Relaxed structures from a DFT study of randomly placed P atoms on Ir sites in Ir (Fm-3m); 2.9 per 100 lattice sites

They can include metastable forms, forms that only their symmetry keeps from distorting, and reference structures, such as a clean host or a free molecule. Many lattices were held, and may come from another functional. Learned potentials proposed many of the starting structures, and made any amorphous part.

A periodic cell (202 Ir and 6 P atoms), relaxed in PBEsol with the lattice free:
208
Lattice="3.8387 -9.5815 9.5827 3.8286 -7.6669 -11.4967 13.4156 5.7478 0.0068" pbc="T T T"
Ir 5.755 -7.705 -9.625
Ir 7.662 -5.78 -9.569
Ir 11.503 -5.756 -9.573
Ir 9.586 -3.828 -9.568
Ir 13.399 -3.832 -9.568
Ir 17.293 -3.842 -9.577
Ir 15.342 -1.935 -9.564
Ir 5.758 -9.585 -7.676
Ir 9.617 -9.593 -7.651
Ir 3.841 -7.676 -7.663
Ir 7.674 -7.684 -7.679
Ir 11.51 -7.67 -7.653
Ir 5.778 -5.759 -7.678
Ir 9.586 -5.755 -7.661
Ir 13.427 -5.761 -7.652
Ir 17.273 -5.778 -7.651
Ir 15.371 -3.913 -7.729
Ir 11.499 -3.829 -7.653
Ir 13.416 -1.933 -7.663
Ir 15.332 -0.004 -7.655
Ir 7.671 -3.822 -7.644
Ir 15.35 -5.755 -5.75
Ir 13.43 -3.84 -5.754
Ir 17.257 -3.843 -5.754
Ir 7.69 -1.925 -5.771
Ir 15.345 -1.946 -5.773
Ir 5.758 -11.51 -5.74
Ir 9.595 -11.506 -5.743
Ir 7.669 -9.58 -5.745
Ir 11.527 -9.583 -5.727
Ir 5.751 -7.658 -5.733
Ir 9.588 -7.667 -5.738
Ir 13.419 -7.665 -5.743
Ir 17.259 -7.676 -5.738
Ir 3.847 -5.75 -5.748
Ir 7.667 -5.748 -5.731
Ir 11.503 -5.747 -5.734
Ir 1.923 -3.858 -5.714
Ir 5.755 -3.838 -5.743
Ir 9.589 -3.841 -5.745
Ir 11.5 -1.92 -5.735
Ir 13.412 -0.004 -5.736
P 15.327 -0.175 -4.153
Ir 7.7 -0.022 -3.856
Ir 9.586 -13.407 -3.83
Ir 7.658 -11.494 -3.839
Ir 11.492 -11.491 -3.826
Ir 15.337 -11.498 -3.825
Ir 5.758 -9.589 -3.833
Ir 9.591 -9.588 -3.83
Ir 13.42 -9.586 -3.82
Ir 17.254 -9.59 -3.819
Ir 7.674 -7.668 -3.831
Ir 11.505 -7.667 -3.823
Ir 15.34 -7.67 -3.827
Ir 19.176 -7.681 -3.818
Ir 3.825 -7.644 -3.811
Ir 13.428 -5.75 -3.831
Ir 17.256 -5.756 -3.825
Ir 5.738 -5.728 -3.807
Ir 9.598 -5.744 -3.829
Ir 3.835 -3.828 -3.78
Ir 7.666 -3.835 -3.818
Ir 11.503 -3.837 -3.823
Ir 15.349 -3.833 -3.829
Ir 5.799 -1.911 -3.824
Ir 9.588 -1.922 -3.823
Ir 13.452 -1.903 -3.818
Ir 11.511 -0.01 -3.813
Ir 13.407 1.908 -3.803
P 3.948 -1.919 -2.304
Ir 9.541 -15.316 -1.912
Ir 7.66 -13.394 -1.909
Ir 11.507 -13.405 -1.908
Ir 15.34 -13.395 -1.902
Ir 5.751 -11.501 -1.91
Ir 9.587 -11.501 -1.908
Ir 13.413 -11.505 -1.913
Ir 17.254 -11.504 -1.901
Ir 7.672 -9.584 -1.911
Ir 11.5 -9.575 -1.904
Ir 15.337 -9.583 -1.908
Ir 19.173 -9.594 -1.899
Ir 5.755 -7.668 -1.912
Ir 9.576 -7.659 -1.911
Ir 13.422 -7.665 -1.907
Ir 17.259 -7.672 -1.905
Ir 3.826 -5.757 -1.914
Ir 11.509 -5.756 -1.91
Ir 15.341 -5.75 -1.91
Ir 7.666 -5.748 -1.91
Ir 1.899 -3.872 -1.897
Ir 9.586 -3.839 -1.908
Ir 13.418 -3.833 -1.914
Ir 17.263 -3.839 -1.907
Ir 7.679 -1.913 -1.888
Ir 11.512 -1.93 -1.914
Ir 15.332 -1.928 -1.897
Ir 9.588 -0.021 -1.898
Ir 13.406 -0.012 -1.894
Ir 5.905 0.066 -1.914
Ir 11.491 1.905 -1.896
Ir 13.421 3.819 -1.889
Ir 5.734 -3.762 -1.832
Ir 4.711 -1.555 -0.059
Ir 7.67 -15.334 0.011
Ir 9.583 -13.405 0.015
Ir 7.672 -11.5 0.01
Ir 11.504 -11.5 0.009
Ir 15.32 -11.477 0.013
Ir 5.759 -9.592 0.011
Ir 9.588 -9.584 0.007
Ir 13.417 -9.578 0.008
Ir 17.263 -9.589 0.012
Ir 3.846 -7.675 0.004
Ir 7.671 -7.671 0.002
Ir 11.497 -7.657 0.005
Ir 15.343 -7.665 0.005
Ir 19.176 -7.677 0.024
Ir 13.428 -5.753 0.011
Ir 17.261 -5.757 0.01
Ir 5.766 -5.736 0.011
Ir 9.584 -5.741 0.004
Ir 3.777 -3.98 0.005
Ir 7.668 -3.817 0.009
Ir 11.499 -3.84 0.009
Ir 15.339 -3.843 0.011
Ir 1.938 -1.95 -0.015
Ir 9.577 -1.92 0.014
Ir 13.41 -1.941 0.012
Ir 7.655 -0.058 0.033
Ir 11.521 0.009 0.037
Ir 15.305 -0.039 0
P 3.741 0.491 0.009
Ir 5.779 1.91 0.033
Ir 9.509 1.889 -0.042
Ir 13.418 1.909 0.029
Ir 11.5 3.794 0.03
Ir 13.417 5.726 0.007
P 11.146 2.003 1.744
Ir 5.721 -3.759 1.846
Ir 7.677 -13.422 1.93
Ir 5.758 -11.499 1.925
Ir 9.586 -11.501 1.93
Ir 13.425 -11.496 1.926
Ir 7.675 -9.586 1.928
Ir 11.499 -9.573 1.925
Ir 15.331 -9.59 1.902
Ir 5.76 -7.67 1.924
Ir 9.582 -7.657 1.924
Ir 13.427 -7.667 1.925
Ir 17.249 -7.67 1.935
Ir 3.832 -5.766 1.925
Ir 11.511 -5.755 1.927
Ir 7.662 -5.745 1.911
Ir 15.35 -5.747 1.926
Ir 1.909 -3.853 1.907
Ir 9.592 -3.836 1.926
Ir 13.426 -3.842 1.931
Ir 17.256 -3.833 1.934
Ir 7.669 -1.936 1.915
Ir 11.519 -1.907 1.934
Ir 15.34 -1.938 1.932
Ir 5.817 -0.015 1.927
Ir 9.626 0.011 1.927
Ir 13.433 -0.018 1.943
P 3.98 -1.93 2.262
Ir 7.673 -11.507 3.842
Ir 5.762 -9.589 3.845
Ir 9.588 -9.583 3.835
Ir 13.436 -9.578 3.837
Ir 3.851 -7.668 3.838
Ir 7.662 -7.659 3.816
Ir 11.516 -7.667 3.837
Ir 15.342 -7.674 3.837
Ir 13.428 -5.754 3.843
Ir 5.753 -5.736 3.827
Ir 9.59 -5.744 3.831
Ir 3.833 -3.839 3.824
Ir 7.676 -3.834 3.827
Ir 11.511 -3.823 3.827
Ir 9.589 -1.916 3.841
Ir 13.431 -1.925 3.849
Ir 17.265 -5.765 3.85
Ir 15.353 -3.845 3.858
Ir 11.528 -0.007 3.854
Ir 15.348 -0.016 3.854
Ir 9.573 -7.661 5.729
Ir 7.673 -5.744 5.744
Ir 5.756 -11.524 5.793
Ir 7.686 -9.605 5.794
Ir 5.774 -7.666 5.751
Ir 13.42 -7.68 5.778
Ir 3.852 -5.762 5.761
Ir 11.517 -5.755 5.757
Ir 15.347 -5.751 5.777
Ir 9.59 -3.839 5.753
Ir 13.429 -3.85 5.756
Ir 17.26 -3.841 5.757
Ir 11.501 -1.927 5.754
Ir 15.34 -1.924 5.761
P 11.353 -7.562 7.417
Ir 5.729 -9.593 7.691
Ir 3.833 -7.665 7.665
Ir 7.697 -7.7 7.69
Ir 9.606 -5.761 7.683
Ir 13.417 -5.753 7.684
Ir 15.342 -3.824 7.67

A periodic cell (202 Ir and 6 P atoms), relaxed in PBEsol with the lattice free:
208
Lattice="3.8245 -7.6639 -11.5062 -11.5 3.8205 -7.672 7.6771 11.5028 -3.8308" pbc="T T T"
Ir -1.921 3.826 -21.093
Ir 0.011 5.732 -21.089
Ir -5.765 -1.927 -19.183
Ir -3.84 -0.015 -19.173
Ir -1.925 1.91 -19.172
Ir -3.839 3.822 -19.174
Ir 0.014 3.813 -19.196
Ir -1.913 5.732 -19.185
Ir 1.915 5.739 -19.17
Ir 0 7.655 -19.174
Ir -5.76 -3.848 -17.26
Ir -7.678 -1.936 -17.262
Ir -5.757 -0.013 -17.26
Ir -3.826 1.903 -17.265
Ir -0.006 1.915 -17.262
Ir 3.84 1.916 -17.25
Ir -1.913 3.834 -17.259
Ir 1.918 3.827 -17.256
Ir -3.839 5.732 -17.262
Ir 0.007 5.736 -17.273
Ir 3.844 5.757 -17.25
Ir -1.923 7.649 -17.264
Ir 1.928 7.664 -17.252
Ir -0.005 9.571 -17.264
Ir -1.91 11.485 -17.257
Ir -3.843 -1.929 -17.25
Ir -1.932 -0.015 -17.238
Ir 5.756 3.836 -17.249
Ir -7.685 -0.014 -15.359
Ir 0.015 -0.002 -15.357
Ir -3.841 3.832 -15.365
Ir 1.933 5.739 -15.359
Ir -0.002 7.647 -15.375
Ir 1.943 9.559 -15.371
Ir -3.836 -3.846 -15.348
Ir -0.011 -3.833 -15.333
Ir -5.76 -1.929 -15.346
Ir -1.916 -1.913 -15.332
Ir 1.915 -1.919 -15.34
Ir -3.839 -0.008 -15.349
Ir 3.832 -0.004 -15.338
Ir -5.759 1.898 -15.347
Ir -1.913 1.919 -15.338
Ir 1.916 1.92 -15.34
Ir 5.752 1.918 -15.334
Ir 0 3.834 -15.332
Ir 3.841 3.834 -15.342
Ir 7.683 3.821 -15.335
Ir -1.908 5.743 -15.343
Ir 5.766 5.75 -15.344
Ir -3.84 7.648 -15.342
Ir 3.828 7.676 -15.327
Ir -1.921 9.561 -15.331
Ir 0.047 9.517 -13.458
Ir -0.002 -5.753 -13.42
Ir -1.921 -3.839 -13.432
Ir 1.917 -3.833 -13.426
Ir -3.837 -1.911 -13.412
Ir 0 -1.922 -13.428
Ir 3.832 -1.904 -13.413
Ir -5.767 -0.001 -13.436
Ir -1.912 -0.012 -13.427
Ir 1.906 0 -13.422
Ir 5.748 0.003 -13.418
Ir -7.674 1.897 -13.424
Ir -3.836 1.909 -13.422
Ir -0.003 1.923 -13.417
Ir 3.832 1.921 -13.423
Ir 7.659 1.921 -13.413
Ir -5.756 3.811 -13.431
Ir -1.932 3.817 -13.434
Ir 5.756 3.832 -13.422
Ir 9.591 3.832 -13.422
Ir 1.923 3.851 -13.431
Ir -3.842 5.727 -13.427
Ir 7.673 5.743 -13.419
Ir 0.024 5.791 -13.424
Ir 3.845 5.757 -13.444
Ir -5.764 7.639 -13.43
Ir -1.943 7.638 -13.431
Ir 5.742 7.658 -13.429
Ir -3.837 9.55 -13.421
Ir -1.905 11.446 -13.395
P 1.579 7.657 -13.008
P -3.799 0.047 -11.776
Ir 1.905 -5.747 -11.51
Ir -0.003 -3.829 -11.5
Ir 3.834 -3.841 -11.511
Ir -1.932 -1.912 -11.495
Ir 1.911 -1.922 -11.508
Ir 5.746 -1.918 -11.506
Ir -7.668 -0.037 -11.503
Ir -0.011 -0.001 -11.5
Ir 3.827 -0.002 -11.511
Ir -9.586 1.907 -11.519
Ir -5.736 1.878 -11.485
Ir -1.93 1.898 -11.497
Ir 1.913 1.918 -11.505
Ir 5.736 1.926 -11.498
Ir -7.664 3.821 -11.509
Ir -3.848 3.81 -11.496
Ir 0.009 3.841 -11.508
Ir 3.821 3.848 -11.509
Ir 7.678 3.83 -11.492
Ir -5.767 5.728 -11.52
Ir -1.927 5.721 -11.516
Ir 5.756 5.74 -11.506
Ir 1.914 5.767 -11.515
Ir 9.58 5.754 -11.505
Ir -3.844 7.647 -11.513
Ir 3.85 7.656 -11.505
Ir 7.655 7.675 -11.506
Ir -5.732 9.565 -11.503
Ir 1.938 9.565 -11.522
P -1.535 9.896 -11.55
Ir -3.844 11.49 -11.51
Ir 0.136 11.571 -11.519
Ir -1.892 13.387 -11.501
Ir -3.815 15.314 -11.506
Ir -0.224 7.761 -11.357
Ir -5.706 -0.063 -9.661
Ir 1.916 -3.837 -9.586
Ir -3.831 -1.936 -9.608
Ir -0.006 -1.927 -9.592
Ir 3.827 -1.915 -9.592
Ir -1.934 -0.014 -9.585
Ir 1.91 -0.005 -9.589
Ir 5.74 -0.001 -9.59
Ir -7.676 1.886 -9.619
Ir -3.839 1.902 -9.57
Ir -0.019 1.904 -9.58
Ir 3.823 1.92 -9.597
Ir -9.581 3.809 -9.593
Ir -5.784 3.771 -9.571
Ir -1.907 3.84 -9.586
Ir 1.918 3.822 -9.573
Ir 5.747 3.83 -9.591
Ir -7.665 5.734 -9.583
Ir -3.842 5.721 -9.592
Ir 3.846 5.748 -9.583
Ir 7.672 5.748 -9.584
Ir 0.008 5.756 -9.589
Ir -5.757 7.647 -9.591
Ir 1.929 7.673 -9.579
Ir 5.761 7.665 -9.58
Ir -3.827 9.539 -9.595
Ir -7.658 9.571 -9.586
Ir 3.845 9.585 -9.581
Ir -1.89 11.414 -9.644
Ir 0.008 13.407 -9.567
P -2.294 7.558 -9.544
Ir 0.08 9.614 -9.513
Ir 1.95 11.507 -9.547
Ir -1.927 -1.922 -7.673
Ir 1.911 -1.918 -7.674
Ir -3.863 -0.009 -7.691
Ir -0.014 -0.008 -7.671
Ir 3.829 -0.005 -7.675
Ir -1.925 1.892 -7.666
Ir 1.901 1.903 -7.665
Ir 5.741 1.911 -7.674
Ir -7.675 3.803 -7.667
Ir -3.808 3.841 -7.666
Ir -0.01 3.822 -7.67
Ir 3.837 3.833 -7.664
Ir -5.766 5.729 -7.678
Ir 1.923 5.744 -7.675
Ir 5.753 5.743 -7.667
Ir -1.875 5.802 -7.701
Ir 0.031 7.67 -7.661
Ir 3.839 7.658 -7.668
Ir 7.669 7.663 -7.669
Ir -1.887 9.575 -7.676
Ir 5.762 9.58 -7.662
Ir 0.006 11.501 -7.658
Ir 3.865 11.5 -7.657
Ir 1.938 13.403 -7.669
P -5.617 2.21 -7.634
Ir -3.843 7.66 -7.65
Ir 1.947 9.58 -7.64
Ir -1.915 -0.014 -5.756
Ir 1.887 -0.002 -5.767
Ir -3.819 1.889 -5.757
Ir 3.817 1.901 -5.76
Ir -5.748 3.81 -5.758
Ir 1.922 3.836 -5.755
Ir -3.832 5.743 -5.763
Ir 0.008 5.748 -5.754
Ir -1.903 7.662 -5.755
Ir 0.002 -1.91 -5.748
P 0.096 2.177 -5.703
Ir -1.903 3.821 -5.748
Ir 3.855 5.76 -5.747
Ir 1.932 7.667 -5.749
Ir 5.757 7.662 -5.75
Ir 3.849 9.585 -5.748
Ir 7.687 9.57 -5.747
Ir 5.769 11.495 -5.747
Ir -0.007 -0.01 -3.838
Ir -1.893 1.906 -3.845
Ir 1.918 1.892 -3.845
Ir 0.009 3.827 -3.828
Ir 3.834 3.835 -3.835
Ir 1.926 5.752 -3.831
Ir 3.835 7.665 -3.836
Ir 5.763 9.58 -3.828
Ir -0.003 1.902 -1.934
Ir 1.922 3.829 -1.915

A periodic cell (202 Ir and 6 P atoms), relaxed in PBEsol with the lattice free:
208
Lattice="3.8193 -7.6672 -11.509 -11.501 3.816 -7.6754 7.6768 11.5022 -3.8246" pbc="T T T"
Ir -1.921 3.814 -21.098
Ir 0.008 5.725 -21.09
Ir -5.766 -1.938 -19.19
Ir -3.843 -0.024 -19.18
Ir -1.927 1.901 -19.18
Ir -3.843 3.813 -19.181
Ir 0.011 3.802 -19.2
Ir -1.917 5.722 -19.189
Ir 1.911 5.736 -19.166
Ir -0.003 7.646 -19.176
Ir -5.764 -3.856 -17.266
Ir -7.682 -1.943 -17.269
Ir -3.844 -1.937 -17.257
Ir -5.76 -0.022 -17.266
Ir -3.83 1.894 -17.272
Ir -0.008 1.912 -17.262
Ir -1.916 3.825 -17.265
Ir 1.914 3.825 -17.251
Ir -3.844 5.722 -17.268
Ir 0.003 5.726 -17.275
Ir -1.926 7.64 -17.269
Ir -0.009 9.563 -17.266
Ir -1.914 11.474 -17.256
Ir -1.931 -0.022 -17.247
Ir 3.836 1.912 -17.246
Ir 5.755 3.835 -17.243
Ir 3.841 5.757 -17.243
Ir 1.924 7.66 -17.247
Ir -3.84 -3.851 -15.354
Ir -5.763 -1.937 -15.353
Ir -7.692 -0.024 -15.37
Ir -3.837 -0.016 -15.358
Ir 0.008 -0.007 -15.355
Ir -5.763 1.886 -15.355
Ir -3.847 3.82 -15.372
Ir 1.929 5.74 -15.354
Ir -0.012 7.635 -15.382
Ir 1.936 9.545 -15.362
Ir -0.012 -3.838 -15.337
Ir -1.918 -1.923 -15.34
Ir 1.911 -1.921 -15.341
Ir 3.828 -0.006 -15.337
Ir -1.918 1.911 -15.343
Ir 1.911 1.917 -15.338
Ir 5.75 1.915 -15.332
Ir -0.005 3.833 -15.33
Ir 3.836 3.831 -15.338
Ir 7.681 3.817 -15.333
Ir -1.915 5.732 -15.35
Ir 5.764 5.746 -15.34
Ir -3.848 7.639 -15.35
Ir 3.825 7.672 -15.321
Ir -1.924 9.547 -15.334
Ir -0.004 -5.757 -13.423
Ir -1.923 -3.841 -13.435
Ir 1.914 -3.836 -13.428
Ir -3.839 -1.92 -13.415
Ir -0.005 -1.925 -13.43
Ir 3.829 -1.904 -13.411
Ir -5.775 -0.011 -13.444
Ir -1.919 -0.018 -13.426
Ir 1.902 -0.003 -13.423
Ir 5.745 0 -13.418
Ir -7.678 1.884 -13.428
Ir -3.837 1.9 -13.426
Ir -0.008 1.918 -13.418
Ir 3.828 1.917 -13.423
Ir 7.657 1.917 -13.413
Ir -5.763 3.798 -13.436
Ir -1.938 3.806 -13.441
Ir 1.919 3.848 -13.431
Ir 5.753 3.828 -13.421
Ir 9.589 3.828 -13.419
Ir -3.854 5.712 -13.438
Ir 7.671 5.738 -13.417
Ir 0.024 5.799 -13.416
Ir 3.841 5.754 -13.444
Ir -5.776 7.629 -13.44
Ir -1.961 7.618 -13.449
Ir 5.737 7.654 -13.424
Ir -3.839 9.536 -13.427
Ir 0.05 9.488 -13.446
Ir -1.897 11.433 -13.401
P 1.514 7.642 -12.892
P -3.872 0.018 -11.808
Ir 1.902 -5.751 -11.514
Ir -0.006 -3.832 -11.502
Ir 3.833 -3.847 -11.514
Ir -1.933 -1.917 -11.494
Ir 1.907 -1.925 -11.51
Ir 5.744 -1.923 -11.508
Ir -7.672 -0.053 -11.503
Ir -0.017 -0.004 -11.501
Ir 3.823 -0.005 -11.51
Ir -9.588 1.897 -11.525
Ir -5.736 1.867 -11.487
Ir -1.928 1.895 -11.499
Ir 1.909 1.914 -11.506
Ir 5.731 1.922 -11.497
Ir -7.668 3.813 -11.514
Ir -3.851 3.799 -11.499
Ir 0.004 3.837 -11.509
Ir 3.821 3.84 -11.509
Ir 7.675 3.826 -11.492
Ir -5.774 5.716 -11.526
Ir -1.942 5.697 -11.536
Ir 5.751 5.737 -11.503
Ir 9.577 5.749 -11.503
Ir 1.915 5.75 -11.504
Ir -3.869 7.625 -11.531
Ir 3.838 7.654 -11.508
Ir 7.652 7.67 -11.503
Ir -5.735 9.556 -11.507
Ir 1.927 9.566 -11.504
P -1.598 9.977 -11.533
Ir -3.838 11.476 -11.509
Ir 0.143 11.578 -11.512
Ir -1.888 13.388 -11.499
Ir -3.814 15.308 -11.504
Ir -0.405 7.846 -11.28
Ir -5.714 -0.071 -9.662
Ir 1.911 -3.842 -9.591
Ir -3.832 -1.934 -9.611
Ir -0.01 -1.931 -9.594
Ir 3.824 -1.92 -9.596
Ir -1.934 -0.015 -9.585
Ir 1.907 -0.011 -9.59
Ir 5.736 -0.006 -9.593
Ir -7.678 1.883 -9.626
Ir -3.838 1.901 -9.568
Ir -0.021 1.9 -9.579
Ir 3.817 1.915 -9.595
Ir -9.581 3.802 -9.598
Ir -5.787 3.764 -9.571
Ir -1.908 3.836 -9.588
Ir 1.915 3.818 -9.573
Ir 5.743 3.825 -9.592
Ir -7.664 5.726 -9.587
Ir -3.834 5.722 -9.597
Ir 3.843 5.746 -9.582
Ir 7.668 5.743 -9.583
Ir 0.006 5.763 -9.596
Ir -5.758 7.64 -9.594
P -2.307 7.571 -9.596
Ir 1.923 7.673 -9.569
Ir 5.756 7.661 -9.579
Ir -3.808 9.516 -9.605
Ir -7.656 9.566 -9.589
Ir 3.846 9.584 -9.576
Ir -1.879 11.414 -9.632
Ir 0.007 13.409 -9.559
Ir 0.102 9.634 -9.47
Ir 1.952 11.514 -9.533
Ir -1.931 -1.926 -7.676
Ir 1.909 -1.924 -7.677
Ir -3.866 -0.01 -7.69
Ir -0.014 -0.014 -7.674
Ir 3.826 -0.012 -7.677
Ir -1.92 1.89 -7.665
Ir 1.896 1.896 -7.663
Ir 5.736 1.905 -7.677
Ir -7.676 3.801 -7.671
Ir -0.011 3.825 -7.675
Ir 3.829 3.829 -7.666
Ir -3.799 3.85 -7.667
Ir -5.764 5.722 -7.683
Ir 1.921 5.742 -7.675
Ir 5.749 5.74 -7.668
Ir -1.868 5.818 -7.712
Ir 3.838 7.656 -7.666
Ir 7.667 7.658 -7.667
Ir -1.881 9.575 -7.666
Ir 5.763 9.577 -7.658
Ir 3.872 11.504 -7.651
P -5.527 2.164 -7.645
Ir -3.84 7.66 -7.647
Ir 0.039 7.673 -7.65
Ir 1.956 9.584 -7.626
Ir 0.01 11.511 -7.639
Ir 0.002 -1.915 -5.752
Ir -1.912 -0.018 -5.76
Ir 1.888 -0.011 -5.77
Ir -3.813 1.892 -5.755
Ir 3.812 1.896 -5.764
Ir -5.748 3.801 -5.77
Ir -1.897 3.831 -5.754
Ir 1.917 3.831 -5.756
Ir -3.83 5.744 -5.765
Ir 0.009 5.751 -5.754
Ir -1.903 7.662 -5.752
P 0.067 2.187 -5.656
Ir 3.852 5.757 -5.745
Ir 1.937 7.667 -5.741
Ir 5.757 7.658 -5.748
Ir 3.855 9.586 -5.741
Ir 7.688 9.567 -5.742
Ir 5.774 11.494 -5.742
Ir -1.878 1.908 -3.852
Ir -0.004 -0.016 -3.84
Ir -5.736 1.906 -3.836
Ir 1.915 1.889 -3.849
Ir 0.012 3.837 -3.819
Ir 3.832 3.832 -3.835
Ir 1.927 5.753 -3.828
Ir 3.839 7.664 -3.832
Ir 5.771 9.578 -3.822
Ir 0.001 1.901 -1.932
Ir 1.924 3.829 -1.914

A periodic cell (202 Ir and 6 P atoms), relaxed in PBEsol with the lattice free:
208
Lattice="-0.0006 11.5098 -7.6644 0.0035 -7.6695 -11.4909 -15.3351 0.0027 0.0029" pbc="T T T"
Ir -3.815 3.846 -19.137
P -1.846 3.607 -17.422
Ir -11.514 1.913 -17.235
Ir -7.651 1.922 -17.234
Ir -3.812 1.927 -17.229
Ir -0.032 1.955 -17.229
Ir -13.423 3.842 -17.236
Ir -9.588 3.821 -17.24
Ir -5.739 3.845 -17.23
Ir -5.748 -1.914 -15.319
Ir -1.907 -1.919 -15.315
Ir -15.329 0.006 -15.324
Ir -11.493 -0.008 -15.315
Ir -7.667 -0.006 -15.311
Ir -3.831 -0.003 -15.32
Ir -13.422 1.93 -15.321
Ir -9.583 1.918 -15.32
Ir -5.742 1.916 -15.319
Ir -1.917 1.923 -15.314
Ir -11.496 3.844 -15.32
Ir -7.656 3.846 -15.321
Ir -3.835 3.851 -15.316
Ir -0.01 3.868 -15.322
Ir -13.424 5.756 -15.323
Ir -9.569 5.771 -15.333
Ir -5.723 5.777 -15.325
Ir -1.924 5.764 -15.318
Ir -13.417 -3.831 -13.403
Ir -9.578 -3.841 -13.399
Ir -5.742 -3.84 -13.403
Ir -1.909 -3.832 -13.414
Ir -11.487 -1.921 -13.402
Ir -7.66 -1.912 -13.393
Ir -3.841 -1.915 -13.392
Ir 0.003 -1.912 -13.388
Ir -13.413 0.006 -13.411
Ir -9.585 0.004 -13.403
Ir -5.743 0.005 -13.405
Ir -1.912 0.003 -13.406
Ir -11.502 1.932 -13.4
Ir -7.666 1.907 -13.397
Ir -3.829 1.921 -13.413
Ir 0.004 1.919 -13.415
Ir -13.412 3.838 -13.404
Ir -9.58 3.833 -13.393
Ir -5.755 3.835 -13.403
Ir -1.913 3.839 -13.418
Ir -15.33 5.759 -13.4
Ir -11.481 5.754 -13.378
Ir -7.679 5.757 -13.399
Ir -3.829 5.755 -13.396
Ir -13.416 7.67 -13.398
Ir -5.739 7.656 -13.401
Ir -1.915 7.675 -13.4
P -9.56 6.074 -11.814
Ir -7.651 -7.666 -11.486
Ir -0.005 -7.658 -11.487
Ir -13.417 -5.751 -11.487
Ir -9.561 -5.735 -11.457
Ir -5.746 -5.734 -11.47
Ir -1.919 -5.747 -11.473
Ir -11.499 -3.835 -11.491
Ir -7.657 -3.827 -11.47
Ir -3.821 -3.841 -11.495
Ir 0.003 -3.843 -11.488
Ir -13.42 -1.913 -11.502
Ir -9.585 -1.926 -11.487
Ir -5.746 -1.923 -11.492
Ir -1.902 -1.905 -11.509
Ir -15.321 0.018 -11.482
Ir -11.498 0.014 -11.481
Ir -7.664 0.006 -11.485
Ir -3.84 0.016 -11.486
Ir -13.425 1.913 -11.486
Ir -9.58 1.947 -11.497
Ir -5.743 1.921 -11.493
Ir -1.914 1.921 -11.49
Ir -15.329 3.834 -11.49
Ir -11.512 3.822 -11.481
Ir -7.657 3.825 -11.489
Ir -3.831 3.834 -11.493
Ir -5.772 5.746 -11.472
Ir -13.394 5.751 -11.485
Ir -1.917 5.751 -11.497
Ir -15.325 7.669 -11.485
Ir -11.483 7.656 -11.477
Ir -7.681 7.666 -11.486
Ir -3.835 7.667 -11.486
P -7.743 -6.022 -9.607
Ir -0.001 -5.752 -9.563
Ir -11.497 -5.745 -9.567
Ir -3.842 -5.747 -9.556
Ir -13.412 -3.831 -9.578
Ir -9.576 -3.822 -9.556
Ir -5.728 -3.823 -9.567
Ir -1.916 -3.846 -9.574
Ir -11.5 -1.938 -9.564
Ir -3.817 -1.926 -9.588
Ir 0 -1.922 -9.575
Ir -13.412 -0.012 -9.569
Ir -9.575 0.002 -9.582
Ir -5.739 -0.014 -9.56
Ir -1.924 -0.01 -9.575
Ir -11.503 1.916 -9.577
Ir -7.664 1.922 -9.572
Ir -3.83 1.916 -9.576
Ir 0.002 1.911 -9.572
Ir -13.418 3.836 -9.566
Ir -9.582 3.832 -9.581
Ir -5.748 3.835 -9.577
Ir -1.914 3.835 -9.576
Ir -11.494 5.726 -9.558
Ir -7.673 5.733 -9.574
Ir -3.833 5.748 -9.572
Ir -15.332 5.752 -9.581
Ir -1.914 7.647 -9.592
Ir -13.41 7.673 -9.575
Ir -9.587 7.661 -9.569
Ir -5.753 7.674 -9.58
Ir -11.494 9.602 -9.596
Ir -7.666 9.577 -9.593
Ir -3.843 9.59 -9.585
Ir -0.002 9.585 -9.595
Ir -7.636 -1.963 -9.538
P -9.622 -1.595 -7.751
Ir -7.631 -3.887 -7.674
Ir -11.513 -3.84 -7.656
Ir -3.841 -3.819 -7.654
Ir 0.002 -3.837 -7.656
Ir -1.926 -1.922 -7.653
Ir -11.506 -0.006 -7.651
Ir -7.67 0.009 -7.655
Ir -3.836 -0.017 -7.655
Ir 0.001 -0.004 -7.659
Ir -13.43 1.932 -7.658
Ir -9.597 1.935 -7.654
Ir -5.731 1.929 -7.661
Ir -1.913 1.92 -7.662
Ir -11.49 3.821 -7.656
Ir -7.667 3.826 -7.658
Ir -3.834 3.827 -7.657
Ir -0.003 3.823 -7.66
Ir -9.585 5.736 -7.672
Ir -5.753 5.754 -7.658
Ir -1.912 5.75 -7.659
Ir -15.331 7.679 -7.669
Ir -11.493 7.67 -7.668
Ir -7.671 7.674 -7.668
Ir -3.834 7.671 -7.67
Ir -13.421 9.592 -7.669
Ir -9.584 9.588 -7.664
Ir -5.747 9.583 -7.663
Ir -1.921 9.571 -7.689
Ir -13.415 -1.923 -7.649
P -5.921 -1.711 -7.646
Ir -13.401 5.736 -7.642
Ir -9.574 -3.752 -5.836
Ir -7.622 -1.943 -5.773
Ir -15.318 5.758 -5.757
Ir -3.842 5.757 -5.757
P -11.655 6.047 -5.765
Ir -11.51 -1.924 -5.743
Ir -3.835 -1.927 -5.749
Ir 0.001 -1.921 -5.743
Ir -13.418 0.009 -5.743
Ir -9.577 0.001 -5.75
Ir -5.749 0.01 -5.745
Ir -1.909 0.012 -5.743
Ir -11.501 1.927 -5.73
Ir -7.663 1.919 -5.734
Ir -3.828 1.92 -5.735
Ir -0.001 1.918 -5.73
Ir -13.404 3.831 -5.737
Ir -9.584 3.837 -5.741
Ir -5.752 3.832 -5.738
Ir -1.911 3.839 -5.74
Ir -7.678 5.751 -5.747
Ir -13.424 7.682 -5.743
Ir -9.589 7.667 -5.736
Ir -5.759 7.667 -5.743
Ir -1.921 7.674 -5.743
Ir -13.431 -1.909 -3.826
Ir -9.587 -1.915 -3.832
Ir -5.727 -1.909 -3.834
Ir -1.917 -1.925 -3.834
Ir -15.332 -0.003 -3.823
Ir -11.501 -0.001 -3.824
Ir -7.656 -0.013 -3.827
Ir -3.834 -0.002 -3.828
Ir -13.414 1.923 -3.819
Ir -9.577 1.926 -3.81
Ir -5.748 1.929 -3.813
Ir -1.923 1.91 -3.817
Ir -15.33 3.846 -3.826
Ir -11.492 3.828 -3.825
Ir -7.669 3.839 -3.82
Ir -3.83 3.846 -3.832
Ir -13.4 5.741 -3.834
Ir -9.59 5.738 -3.831
Ir -13.413 0 -1.915
Ir -9.575 0.005 -1.902
Ir -5.753 0.007 -1.903
Ir -1.919 0.003 -1.906
Ir -15.333 1.922 -1.915
Ir -11.505 1.913 -1.909
Ir -7.663 1.923 -1.9
Ir -3.828 1.917 -1.914
Ir -11.508 0.001 -0.002
